Relaxed surfaces of NbS2 (P63mc)

Miller indices refer to the conventional cell with roughly a = 3.3 Å, c = 11.9 Å. A slab's termination, or an adsorbate's site, needn't be the most stable one. Unless it was free, the lattice is the bulk crystal's, which may come from another functional.

A (0001) slab (2 Nb and 4 S atoms), relaxed in r2SCAN+rVV10 with the first 2 atoms held:
6
Lattice="3.3733 0 0 -1.6866 2.9213 0 0 0 23.8516" pbc="T T F"
S 0 0 10.449
S 0 1.948 13.402
S 1.687 0.974 7.394
Nb 0 1.948 8.923
Nb 1.687 0.974 14.928
S 0 0 16.457
